Relaxed surfaces of TiPtGe (Pnma)

Miller indices refer to the conventional cell with roughly a = 6.4 Å, b = 3.9 Å, c = 7.5 Å. A slab's termination, or an adsorbate's site, needn't be the most stable one. Unless it was free, the lattice is the bulk crystal's, which may come from another functional.

A (210) slab with H added as an adsorbate (16 Ge, 1 H, 16 Pt and 16 Ti atoms), relaxed in r2SCAN with the first 24 atoms held:
49
Lattice="7.5166 0 0 0 10.0617 0 0 0 23.2964" pbc="T T F"
Ge 2.844 2.394 6.037
Ge 0.914 7.425 6.037
Ti 1.44 4.878 6.451
Ti 2.318 9.909 6.451
Ge 6.548 3.95 6.675
Ge 4.727 8.981 6.675
Pt 0.496 1.971 6.766
Pt 3.262 7.002 6.766
Pt 4.17 4.302 6.941
Pt 7.105 9.333 6.941
Ti 5.15 1.529 7.159
Ti 6.125 6.56 7.159
Ge 0.94 0.313 8.728
Ti 2.341 2.69 8.73
Ge 2.819 5.344 8.728
Ti 1.418 7.721 8.73
Pt 0.389 4.763 8.87
Pt 3.369 9.794 8.87
Pt 6.962 2.219 9.38
Pt 4.313 7.249 9.38
Ti 5.18 4.34 9.483
Ti 6.095 9.371 9.483
Ge 4.611 1.692 9.734
Ge 6.664 6.723 9.734
Ge 0.872 3.32 11.067
Ge 2.889 8.354 11.051
Ti 1.429 0.684 11.294
Ti 2.328 5.715 11.285
Pt 3.236 2.829 11.445
Pt 0.542 7.831 11.436
Pt 4.162 0.249 11.862
Pt 7.095 5.272 11.884
Ti 6.102 2.353 12.07
Ge 4.666 4.741 12.118
Ti 5.146 7.374 12.089
Ge 6.59 9.761 12.064
Ti 1.381 3.556 13.649
Ti 2.391 8.559 13.616
Pt 0.406 0.792 13.845
Ge 2.799 1.106 14.002
Pt 3.387 5.83 13.98
Ge 0.977 6.192 13.981
Pt 7.004 8.148 14.042
Pt 4.267 3.08 14.132
Ti 5.21 0.229 14.333
Ti 6.114 5.266 14.352
Ge 6.624 2.707 14.769
H 3.045 4.227 14.806
Ge 4.683 7.776 14.803

A (210) slab with H added as an adsorbate (16 Ge, 1 H, 16 Pt and 16 Ti atoms), relaxed in r2SCAN with the first 24 atoms held:
49
Lattice="7.5166 0 0 0 10.0617 0 0 0 23.2964" pbc="T T F"
Ge 2.844 2.394 6.037
Ge 0.914 7.425 6.037
Ti 1.44 4.878 6.451
Ti 2.318 9.909 6.451
Ge 6.548 3.95 6.675
Ge 4.727 8.981 6.675
Pt 0.496 1.971 6.766
Pt 3.262 7.002 6.766
Pt 4.17 4.302 6.941
Pt 7.105 9.333 6.941
Ti 5.15 1.529 7.159
Ti 6.125 6.56 7.159
Ge 0.94 0.313 8.728
Ti 2.341 2.69 8.73
Ge 2.819 5.344 8.728
Ti 1.418 7.721 8.73
Pt 0.389 4.763 8.87
Pt 3.369 9.794 8.87
Pt 6.962 2.219 9.38
Pt 4.313 7.249 9.38
Ti 5.18 4.34 9.483
Ti 6.095 9.371 9.483
Ge 4.611 1.692 9.734
Ge 6.664 6.723 9.734
Ge 0.885 3.328 11.066
Ge 2.894 8.358 11.05
Ti 1.435 0.689 11.291
Ti 2.342 5.713 11.317
Pt 0.551 7.823 11.426
Pt 3.241 2.787 11.495
Pt 4.182 0.232 11.873
Pt 7.116 5.276 11.916
Ti 6.099 2.356 12.055
Ge 4.689 4.71 12.102
Ti 5.169 7.377 12.073
Ge 6.603 9.752 12.053
Ti 2.358 8.549 13.618
Ti 1.381 3.531 13.662
Pt 0.421 0.754 13.833
Pt 3.347 5.849 13.865
Ge 2.812 1.107 13.986
Pt 7.013 8.117 14.032
Ge 0.956 6.139 14.091
Pt 4.122 3.189 14.195
Ti 5.212 0.169 14.324
Ti 6.059 5.237 14.366
Ge 6.568 2.651 14.715
Ge 4.672 7.73 14.793
H 3.79 3.566 15.699

A (210) slab with N added as an adsorbate (16 Ge, 1 N, 16 Pt and 16 Ti atoms), relaxed in r2SCAN with the first 24 atoms held:
49
Lattice="7.5166 0 0 0 10.0617 0 0 0 23.2964" pbc="T T F"
Ge 2.844 2.394 6.037
Ge 0.914 7.425 6.037
Ti 1.44 4.878 6.451
Ti 2.318 9.909 6.451
Ge 6.548 3.95 6.675
Ge 4.727 8.981 6.675
Pt 0.496 1.971 6.766
Pt 3.262 7.002 6.766
Pt 4.17 4.302 6.941
Pt 7.105 9.333 6.941
Ti 5.15 1.529 7.159
Ti 6.125 6.56 7.159
Ge 0.94 0.313 8.728
Ti 2.341 2.69 8.73
Ge 2.819 5.344 8.728
Ti 1.418 7.721 8.73
Pt 0.389 4.763 8.87
Pt 3.369 9.794 8.87
Pt 6.962 2.219 9.38
Pt 4.313 7.249 9.38
Ti 5.18 4.34 9.483
Ti 6.095 9.371 9.483
Ge 4.611 1.692 9.734
Ge 6.664 6.723 9.734
Ge 0.879 3.319 11.059
Ge 2.898 8.321 11.104
Ti 1.41 0.651 11.242
Ti 2.361 5.71 11.306
Pt 3.23 2.798 11.446
Pt 0.54 7.852 11.428
Pt 4.189 0.191 11.891
Pt 7.16 5.291 11.891
Ti 5.212 7.343 12.046
Ti 6.124 2.351 12.081
Ge 4.733 4.718 12.061
Ge 6.604 9.766 12.114
Ge 2.721 1.378 13.689
Ti 1.319 3.666 13.661
Pt 3.344 5.754 13.841
Ti 2.434 8.708 13.794
Pt 0.393 0.789 13.907
Pt 4.349 3.139 14.094
Ge 0.986 6.271 14.05
Pt 6.959 8.186 14.078
Ti 6.154 5.189 14.348
Ti 5.073 0.21 14.406
Ge 6.648 2.685 14.841
Ge 4.799 7.415 14.932
N 3.793 9.03 15.085

A (210) slab (16 Ge, 16 Pt and 16 Ti atoms), relaxed in r2SCAN with the first 24 atoms held:
48
Lattice="7.5166 0 0 0 10.0617 0 0 0 23.2964" pbc="T T F"
Ge 2.844 2.394 6.037
Ge 0.914 7.425 6.037
Ti 1.44 4.878 6.451
Ti 2.318 9.909 6.451
Ge 6.548 3.95 6.675
Ge 4.727 8.981 6.675
Pt 0.496 1.971 6.766
Pt 3.262 7.002 6.766
Pt 4.17 4.302 6.941
Pt 7.105 9.333 6.941
Ti 5.15 1.529 7.159
Ti 6.125 6.56 7.159
Ge 0.94 0.313 8.728
Ti 2.341 2.69 8.73
Ge 2.819 5.344 8.728
Ti 1.418 7.721 8.73
Pt 0.389 4.763 8.87
Pt 3.369 9.794 8.87
Pt 6.962 2.219 9.38
Pt 4.313 7.249 9.38
Ti 5.18 4.34 9.483
Ti 6.095 9.371 9.483
Ge 4.611 1.692 9.734
Ge 6.664 6.723 9.734
Ge 0.852 3.341 11.061
Ge 2.913 8.373 11.063
Ti 1.427 0.691 11.317
Ti 2.338 5.723 11.316
Pt 3.203 2.811 11.418
Pt 0.562 7.842 11.414
Pt 4.15 0.273 11.932
Pt 7.133 5.302 11.933
Ti 6.1 2.337 12.065
Ge 4.702 4.715 12.069
Ti 5.182 7.369 12.066
Ge 6.579 9.744 12.069
Ti 1.397 3.498 13.634
Ti 2.372 8.526 13.636
Pt 0.418 0.724 13.853
Pt 3.349 5.753 13.856
Pt 4.258 3.052 14.027
Pt 7.029 8.083 14.026
Ge 2.794 1.074 14.126
Ge 0.974 6.104 14.134
Ti 5.205 0.147 14.349
Ti 6.081 5.177 14.346
Ge 6.607 2.633 14.758
Ge 4.68 7.662 14.757
